Relaxed structures: amorphous Ni50B28W22

A learned potential made each cell by melting and quenching, and DFT then relaxed it at 0 K.

A cell of the glass, with its volume free (28 B, 50 Ni and 22 W atoms), relaxed in r2SCAN:
100
Lattice="10.1215 0 0 0 10.1215 0 0 0 10.1215" pbc="T T T"
B 6.559 3.369 0.109
Ni 3.382 7.13 0.09
Ni 2.144 9.308 0.05
B 4.965 0.312 0.226
W 8.294 1.69 0.465
Ni 7.845 5.24 0.467
W 1.894 4.841 0.618
B 4.244 5.361 0.559
Ni 6 6.938 0.578
W 0.942 1.399 0.756
W 6.926 9.63 0.772
Ni 9.794 3.718 0.878
W 0.86 7.345 0.944
Ni 4.67 8.781 1.327
Ni 5.57 1.977 1.354
Ni 8.527 7.573 1.415
Ni 5.812 4.649 1.606
W 3.227 0.555 1.885
Ni 7.699 3.472 2.074
B 7.174 6.246 2.088
Ni 9.216 9.867 2.081
Ni 2.585 8.235 2.334
B 1.085 9.701 2.276
W 3.656 3.768 2.39
B 1.136 3.848 2.484
B 5.595 0.076 2.582
W 4.412 6.545 2.634
W 9.401 5.263 2.718
Ni 7.229 1.209 2.869
W 9.708 2.16 2.935
Ni 6.578 8.098 2.879
B 6.026 3.095 3.134
Ni 1.878 5.774 3.088
Ni 2.04 2.138 3.339
B 8.23 7.153 3.61
W 0.378 7.778 3.624
Ni 4.274 9.265 3.748
Ni 4.604 1.535 3.761
Ni 6.89 5.424 3.863
B 10.072 10.027 3.863
Ni 2.002 10.003 4.14
B 3.546 5.153 4.18
B 8.459 0.789 4.304
B 5.35 7.782 4.409
B 3.1 3.453 4.523
W 7.947 3.162 4.607
Ni 6.405 9.853 4.638
Ni 2.865 7.455 4.677
W 0.888 3.931 4.829
Ni 8.6 9.011 4.945
W 5.228 3.677 5.096
B 1.405 6.166 5.193
W 9.16 5.801 5.316
B 3.9 0.272 5.359
Ni 4.85 6.196 5.378
Ni 6.982 7.404 5.445
B 0.43 9.175 5.391
W 0.279 1.325 5.595
Ni 2.83 1.903 5.701
Ni 5.615 1.429 6.081
Ni 3.068 4.741 6.131
Ni 4.698 8.67 6.091
Ni 7.982 1.138 6.239
B 0.686 7.532 6.153
Ni 2.126 9.294 6.41
W 6.949 5.099 6.63
Ni 9.176 3.47 6.737
B 7.005 2.82 6.824
B 1.078 2.954 6.909
B 4.745 5.297 7.234
W 6.835 9.324 7.178
Ni 9.534 9.534 7.177
W 0.973 5.34 7.316
W 3.137 7.103 7.265
Ni 3.932 0.512 7.39
Ni 8.894 7.198 7.442
Ni 5.114 3.322 7.561
B 8.888 5.17 7.73
Ni 5.803 7.057 7.724
Ni 2.838 2.975 7.889
W 1.368 0.922 8.162
Ni 9.139 1.549 8.288
B 2.861 9.187 8.332
Ni 0.989 8.074 8.363
Ni 7.783 3.596 8.687
Ni 3.423 5.174 8.727
B 7.592 6.004 8.718
W 6.137 1.385 8.762
B 7.957 0.049 8.902
Ni 0.577 3.344 8.876
Ni 4.81 8.951 8.886
Ni 5.835 5.038 9.146
B 1.802 6.415 9.135
Ni 7.517 8.058 9.167
Ni 9.868 5.698 9.452
B 9.374 7.637 9.515
Ni 3.443 1.234 9.606
B 2.325 2.857 9.747
Ni 9.67 9.606 9.771
Ni 4.294 3.39 10.053

A cell of the glass, with its volume free (28 B, 50 Ni and 22 W atoms), relaxed in r2SCAN:
100
Lattice="10.1351 0 0 0 10.1351 0 0 0 10.1351" pbc="T T T"
W 0.565 0.641 0.048
Ni 8.151 5.464 0.006
B 8.334 9.746 0.002
Ni 2.414 3.152 0.154
W 6.921 7.704 0.188
Ni 9.5 3.043 0.334
Ni 3.274 8.145 0.335
W 5.299 2.156 0.588
W 0.787 5.017 0.583
Ni 3.015 0.731 0.686
Ni 5.793 4.915 0.667
B 4.106 4.012 0.993
Ni 6.311 10.03 1.097
B 1.905 6.984 1.156
W 9.802 7.287 1.201
W 8.326 1.322 1.583
Ni 4.902 6.934 1.639
Ni 2.935 5.305 1.849
Ni 1.588 9.132 1.836
Ni 7.341 3.542 1.891
B 0.325 3.077 2.083
Ni 8.14 8.9 2.104
B 9.877 9.847 2.095
Ni 4.288 9.404 2.152
Ni 9.262 4.8 2.385
W 7.266 6.227 2.397
B 3.212 7.633 2.41
B 6.183 8.356 2.355
B 6.097 1.7 2.558
W 2.979 2.679 2.564
Ni 0.811 1.246 2.712
B 2.703 0.494 2.788
W 5.211 3.963 3.173
Ni 1.54 6.868 3.227
Ni 1.24 4.425 3.267
Ni 6.427 10.073 3.502
Ni 10.051 8.519 3.641
Ni 3.808 6.115 3.807
Ni 8.868 0.406 3.884
Ni 2.732 8.978 3.935
Ni 7.24 2.195 3.999
Ni 5.06 8.054 4.056
W 4.341 0.927 4.238
B 2.977 4.376 4.22
W 9.577 2.941 4.273
B 5.681 6.052 4.301
W 7.575 7.957 4.382
W 9.657 6.137 4.497
W 7.446 4.733 4.604
B 3.893 3.02 4.748
Ni 1.901 2.605 4.866
Ni 0.846 0.348 4.971
B 1.245 8.405 5.141
Ni 5.704 2.814 5.6
Ni 2.987 7.274 5.599
Ni 1.495 4.93 5.655
W 7.313 0.372 5.841
B 9.406 1.117 6.046
Ni 9.394 8.777 6.078
B 9.588 4.358 6.167
W 4.188 4.854 6.178
Ni 6.021 6.75 6.176
B 8.297 6.864 6.169
Ni 2.807 9.799 6.182
B 1.831 1.371 6.376
W 5.185 9.148 6.377
Ni 8.028 2.809 6.48
Ni 3.649 2.141 6.567
B 7.399 8.355 6.629
Ni 0.377 2.683 6.841
Ni 7.792 5.075 7.06
B 2.185 6.202 7.108
Ni 10.089 6.18 7.081
Ni 1.361 8.092 7.072
B 6.204 3.759 7.251
Ni 0.593 0.209 7.405
B 3.91 0.32 7.686
W 5.887 1.44 7.781
Ni 3.874 7.238 7.822
Ni 2.005 4.434 8.087
Ni 8.054 7.118 8.149
B 5.931 7.923 8.165
Ni 2.155 1.759 8.364
Ni 7.288 9.451 8.355
W 8.855 1.352 8.473
Ni 9.567 4.31 8.457
W 5.867 5.679 8.473
W 4.33 3.602 8.68
Ni 2.425 9.486 8.731
B 0.729 2.939 9.01
Ni 9.739 8.654 9.018
B 3.955 1.257 9.121
Ni 1.489 6.798 9.074
W 7.231 3.3 9.244
B 9.664 6.347 9.154
Ni 4.948 9.46 9.22
B 4.848 7.346 9.638
B 7.024 0.957 9.702
Ni 3.578 5.698 9.796
B 1.286 8.513 10.106

A cell of the glass, with its volume free (28 B, 50 Ni and 22 W atoms), relaxed in r2SCAN:
100
Lattice="10.1219 0 0 0 10.1219 0 0 0 10.1219" pbc="T T T"
W 5.846 4.983 0.039
B 2.85 0.887 0.119
Ni 2.218 9.005 0.117
B 2.237 6.916 0.18
Ni 8.367 3.811 0.49
Ni 4.428 7.182 0.57
Ni 5.99 9.143 0.652
Ni 6.31 2.668 0.996
Ni 0.438 7.662 1.046
W 2.751 4.919 1.264
Ni 8.573 6.095 1.285
W 0.977 0.525 1.416
B 6.32 0.76 1.437
Ni 0.45 3.217 1.437
Ni 2.942 2.286 1.686
B 4.762 3.733 1.723
B 6.467 6.382 1.745
W 8.4 9.351 1.663
W 3.902 9.861 1.905
W 8.365 1.758 2.114
B 4.981 1.848 2.391
W 2.679 7.476 2.408
B 8.978 4.242 2.503
Ni 6.924 4.49 2.525
Ni 0.488 5.588 2.582
Ni 4.745 5.643 2.608
Ni 5.597 7.884 2.641
B 1.526 3.809 2.888
Ni 6.288 10.075 3.223
B 10.044 0.482 3.292
Ni 7.71 6.815 3.295
W 10.037 8.122 3.46
Ni 4.403 3.436 3.65
B 7.643 8.668 3.709
Ni 9.907 2.804 3.799
W 2.115 9.859 3.807
Ni 2.156 2.308 3.925
Ni 6.485 2.252 3.921
B 8.029 3.417 3.905
Ni 2.541 5.108 4.005
Ni 4.277 1.066 4.172
B 3.966 6.65 4.223
Ni 4.254 8.683 4.408
W 8.425 0.429 4.68
B 0.894 5.987 4.655
Ni 5.873 6.533 4.697
W 8.967 5.275 4.764
Ni 2.2 7.479 4.836
B 0.622 1.347 4.917
B 6.062 0.691 5.133
Ni 6.612 4.423 5.151
B 8.491 8.162 5.181
B 3.223 3.242 5.319
Ni 6.563 8.815 5.518
Ni 0.474 9.553 5.601
Ni 4.267 4.98 5.662
W 0.933 3.716 5.781
Ni 0.007 7.319 5.942
Ni 8.282 2.875 5.969
W 5.227 2.585 6.238
W 2.471 1.2 6.298
Ni 4.659 10.045 6.356
Ni 7.638 6.767 6.542
Ni 2.083 5.909 6.579
W 4.585 7.341 6.567
Ni 2.497 8.836 6.709
Ni 7.093 0.827 6.917
Ni 9.957 1.294 6.858
B 7.839 4.662 6.968
Ni 9.783 5.492 7.205
Ni 3.057 3.518 7.346
W 8.638 9.004 7.333
Ni 5.913 5.303 7.446
B 0.782 9.627 7.6
B 1.329 2.574 7.704
B 1.346 4.567 7.967
B 5.46 0.877 8.084
B 8.494 1.394 8.168
B 4.802 3.885 8.203
W 6.07 8.811 8.188
B 4.322 2.143 8.251
W 9.484 3.367 8.344
W 0.929 7.426 8.394
Ni 3.542 0.145 8.45
W 6.826 2.993 8.525
Ni 3.463 7.904 8.61
Ni 8.05 5.511 8.842
B 5.28 6.792 8.757
Ni 1.319 0.947 8.86
W 3.326 5.504 8.854
B 7.909 8.836 9.53
Ni 9.867 9.336 9.527
Ni 7.242 0.652 9.554
Ni 1.786 3.24 9.559
B 9.006 7.376 9.812
Ni 4.106 3.238 9.942
W 0.397 5.389 9.947
Ni 9.382 1.6 10.022
Ni 6.934 7.182 10.032
Ni 4.893 1.103 10.07

A cell of the glass, with its volume free (28 B, 50 Ni and 22 W atoms), relaxed in r2SCAN:
100
Lattice="10.136 0 0 0 10.136 0 0 0 10.136" pbc="T T T"
B 2.932 0.835 0.03
B 6.705 2.687 0.021
Ni 4.806 1.774 0.13
W 1.263 4.347 0.087
B 9.219 4.736 0.231
W 0.536 1.355 0.319
W 5.137 4.465 0.297
W 3.137 6.698 0.339
W 10.079 6.889 0.297
Ni 2.028 9.178 0.661
Ni 9.538 9.36 0.909
Ni 5.526 7.393 1.063
B 9.61 3.105 1.232
W 7.908 1.231 1.294
Ni 5.777 9.894 1.371
B 3.733 0.267 1.488
Ni 2.801 2.203 1.499
B 5.966 2.549 1.525
B 3.963 8.649 1.484
B 6.423 5.785 1.616
W 7.663 4.037 1.811
B 1.53 6.196 1.778
B 4.57 5.734 2.04
B 7.594 9.245 1.998
Ni 10.032 5.006 2.115
Ni 2.763 4.597 2.219
W 8.244 7.181 2.182
Ni 0.703 8.08 2.48
Ni 1.397 0.326 2.622
Ni 4.758 1.542 2.726
Ni 0.888 2.819 2.683
Ni 5.172 3.909 2.755
W 3.222 7.185 2.99
B 6.626 2.413 3.173
B 3.392 3.005 3.318
Ni 6.165 8.34 3.32
Ni 8.708 2.238 3.436
W 9.28 9.908 3.366
Ni 6.121 5.966 3.538
Ni 4.016 9.485 3.47
Ni 6.811 0.488 3.789
W 0.965 6.135 4.045
Ni 9.647 4.215 4.262
Ni 3.857 5.131 4.309
B 9.688 7.915 4.287
Ni 2.882 1.306 4.403
Ni 1.892 8.615 4.612
W 7.25 3.928 4.701
Ni 8.184 6.398 4.662
Ni 0.512 1.529 4.753
Ni 4.938 2.743 4.789
W 1.947 3.66 4.99
Ni 4.449 7.586 5.134
B 5.724 9.252 5.081
B 6.415 7.298 5.184
Ni 7.754 8.768 5.229
Ni 8.408 1.083 5.558
B 1.628 0.164 5.686
Ni 10.021 9.501 5.804
Ni 5.543 5.601 5.895
B 3.887 1.778 6.095
B 0.45 5.035 6.077
B 8.855 5.138 6.071
W 2.508 6.152 6.124
W 3.747 9.696 6.213
W 6.134 1.007 6.317
B 5.904 3.604 6.376
W 9.505 3.04 6.549
W 9.899 7.19 6.458
Ni 1.986 1.811 6.764
Ni 3.964 3.7 6.809
Ni 1.793 8.484 7.013
Ni 7.455 6.862 7.103
Ni 7.447 4.5 7.288
Ni 5.869 8.7 7.265
B 8.065 1.367 7.544
Ni 1.49 4.159 7.533
Ni 8.216 9.354 7.58
Ni 10.037 0.842 7.8
Ni 3.857 7.335 7.853
Ni 4.311 1.282 8.015
Ni 6.088 2.902 8.238
Ni 5.474 5.498 8.209
Ni 9.516 5.26 8.294
B 0.736 2.552 8.398
Ni 1.463 6.537 8.429
Ni 2.156 0.135 8.512
B 8.858 7.345 8.494
Ni 3.252 4.941 8.742
B 4.275 3.255 8.762
Ni 0.173 8.752 8.793
Ni 6.726 0.724 8.972
B 5.578 7.334 9.002
B 2.296 8.288 8.963
Ni 2.548 2.507 9.167
W 8.69 2.854 9.185
B 8.79 0.352 9.333
W 4.408 9.237 9.484
W 7.431 5.926 9.727
W 7.41 8.579 9.863

A cell of the glass, with its volume free (28 B, 50 Ni and 22 W atoms), relaxed in r2SCAN:
100
Lattice="10.1334 0 0 0 10.1334 0 0 0 10.1334" pbc="T T T"
Ni 7.979 7.782 0.029
Ni 5.663 8.432 0.303
B 7.427 9.68 0.342
Ni 5.257 4.074 0.423
Ni 9.931 4.408 0.352
B 8.592 2.755 0.494
Ni 9.694 9.331 0.482
W 1.908 7.839 0.76
Ni 6.603 2.36 0.977
Ni 4.129 1.606 1.069
W 4.436 6.257 1.06
W 2.187 3.171 1.15
Ni 7.662 4.593 1.271
Ni 9.622 6.781 1.422
Ni 8.365 0.922 1.602
W 1.714 0.389 1.663
Ni 6.129 0.137 1.828
Ni 6.827 6.737 1.925
Ni 3.962 9.216 1.882
Ni 9.955 2.603 1.969
B 0.245 8.586 2.228
B 5.947 4.805 2.382
W 8.108 8.688 2.521
W 2.079 5.728 2.564
B 5.408 7.997 2.61
Ni 4.021 3.958 2.681
B 3.543 7.454 2.666
B 3.245 2.072 2.843
B 1.057 3.774 2.907
Ni 9.56 4.788 2.85
W 7.6 2.989 3.225
B 9.283 1.333 3.281
Ni 5.233 1.787 3.344
Ni 1.897 8.297 3.288
B 5.268 9.665 3.499
Ni 4.844 6.181 3.631
Ni 1.363 1.991 3.745
Ni 3.17 0.32 3.799
Ni 7.494 5.558 3.894
W 9.94 6.911 3.945
Ni 0.161 9.882 3.866
W 7.336 0.534 4.279
Ni 5.579 4.073 4.401
B 3.328 4.836 4.459
Ni 6.404 7.997 4.472
Ni 4.004 8.272 4.561
Ni 1.195 4.342 4.762
B 9.204 4.797 4.845
B 2.219 9.082 5.024
Ni 8.57 8.685 5.066
W 3.496 2.683 5.168
W 9.47 2.237 5.279
B 5.831 2.285 5.269
B 6.362 6.066 5.426
W 2.176 6.647 5.378
W 4.909 0.209 5.649
Ni 1.855 0.731 5.885
Ni 0.529 8.425 5.942
W 7.42 3.772 5.984
Ni 4.506 5.553 5.987
B 1.427 2.77 6.07
B 6.952 9.38 6.183
W 8.586 6.552 6.271
Ni 8.77 0.244 6.73
W 5.449 7.773 6.907
W 9.953 4.314 6.99
Ni 5.05 3.472 7.15
W 3.02 8.943 7.101
W 6.574 1.417 7.237
W 2.521 4.489 7.193
B 3.443 6.675 7.339
B 0.686 9.732 7.331
B 8.615 2.445 7.439
Ni 6.618 5.612 7.459
Ni 0.407 1.615 7.588
Ni 3.914 1.271 7.791
W 1.332 7.085 8.062
Ni 9.304 8.323 8.082
B 4.947 9.617 8.208
B 7.402 7.243 8.313
Ni 7.024 9.206 8.335
Ni 4.505 5.424 8.578
B 9.724 0.068 8.687
B 0.792 5.1 8.799
Ni 8.985 5.995 8.836
W 7.38 3.721 8.898
B 5.482 2.586 8.994
B 9.456 2.912 8.976
Ni 1.332 3.234 8.962
Ni 1.446 9.673 9.121
Ni 3.594 3.149 9.181
Ni 3.739 7.573 9.169
Ni 8.175 1.112 9.269
Ni 5.784 0.69 9.605
B 2.437 1.43 9.724
Ni 6.526 6.036 9.767
Ni 3.621 9.878 9.775
Ni 2.46 5.316 9.963
Ni 0.309 1.46 10.082
B 0.607 6.248 10.066

A cell of the glass, with its volume free (28 B, 50 Ni and 22 W atoms), relaxed in r2SCAN:
100
Lattice="10.1317 0 0 0 10.1317 0 0 0 10.1317" pbc="T T T"
B 4.108 2.698 0.144
W 5.602 8.666 0.109
B 7.058 6.957 0.158
Ni 0.573 3.62 0.528
B 9.559 5.155 0.506
Ni 2.949 6.871 0.527
Ni 5.16 6.105 0.557
Ni 6.866 2.055 0.79
W 9.448 7.449 0.802
W 7.296 4.925 1.119
Ni 3.249 9.228 1.18
W 7.842 9.57 1.164
B 8.805 3.138 1.37
B 3.58 5.123 1.418
B 1.51 7.905 1.428
Ni 0.57 9.842 1.518
B 0.722 1.859 1.614
W 4.404 1.247 1.739
Ni 5.135 3.688 1.814
Ni 1.28 5.672 1.809
B 4.709 7.612 1.951
W 2.52 3.207 2.051
Ni 6.91 7.301 2.222
Ni 5.593 9.439 2.42
B 6.705 1.087 2.519
Ni 8.941 1.315 2.498
B 1.973 9.304 2.784
W 9.119 5.709 2.89
Ni 0.005 3.302 3.038
Ni 4.947 5.839 2.996
Ni 2.966 7.478 3.01
B 8.653 8.072 2.987
Ni 7.455 3.232 3.072
B 2.908 5.347 3.073
Ni 0.547 7.864 3.197
B 9.552 9.604 3.165
Ni 1.386 1.129 3.5
B 6.943 5.399 3.531
B 3.44 1.887 3.628
Ni 3.567 9.931 3.699
Ni 5.456 1.869 3.988
Ni 3.949 3.889 4.147
W 7.516 9.848 4.085
B 2.173 2.9 4.349
Ni 1.379 4.769 4.264
W 5.316 7.993 4.328
B 8.758 2.185 4.394
B 6.027 3.933 4.369
B 9.693 0.664 4.53
Ni 7.72 7.206 4.555
Ni 3.283 6.106 4.96
B 1.565 7.562 4.998
B 3.176 8.169 5.049
W 8.581 4.459 5.163
Ni 9.67 8.824 5.183
Ni 10.061 6.512 5.303
Ni 5.92 5.704 5.406
Ni 7.133 2.578 5.484
W 1.729 9.788 5.624
Ni 3.346 1.751 5.691
W 0.483 2.477 5.673
B 8.46 0.803 5.927
Ni 4.215 9.653 5.962
Ni 6.296 0.611 6.165
Ni 5.045 3.588 6.224
B 6.356 7.676 6.302
W 2.449 4.081 6.54
B 4.24 5.454 6.672
Ni 4.349 7.4 6.662
Ni 7.867 9.017 6.651
Ni 7.986 6.566 6.797
Ni 1.875 6.713 6.839
B 1.949 1.716 7.231
Ni 8.678 2.352 7.26
Ni 7.175 4.411 7.292
W 10.066 4.928 7.278
B 4.75 0.906 7.367
W 0.119 0.332 7.62
W 9.95 7.787 7.633
Ni 5.693 9.032 7.751
Ni 2.898 0.11 7.875
Ni 6.179 2.35 7.89
B 4.418 4.337 8.008
Ni 3.642 2.488 8.158
W 5.964 6.325 8.294
Ni 0.801 2.847 8.391
Ni 3.417 5.996 8.476
W 7.42 0.472 8.665
Ni 3.737 8.283 8.843
Ni 7.769 8.171 8.884
Ni 8.546 5.969 9.067
W 8.266 3.548 9.303
Ni 4.955 0.853 9.4
Ni 0.932 5.982 9.361
W 1.438 8.744 9.42
Ni 5.584 3.9 9.541
B 9.341 9.268 9.476
Ni 2.882 4.202 9.803
W 9.478 1.366 10.019
W 2.244 1.354 10.094
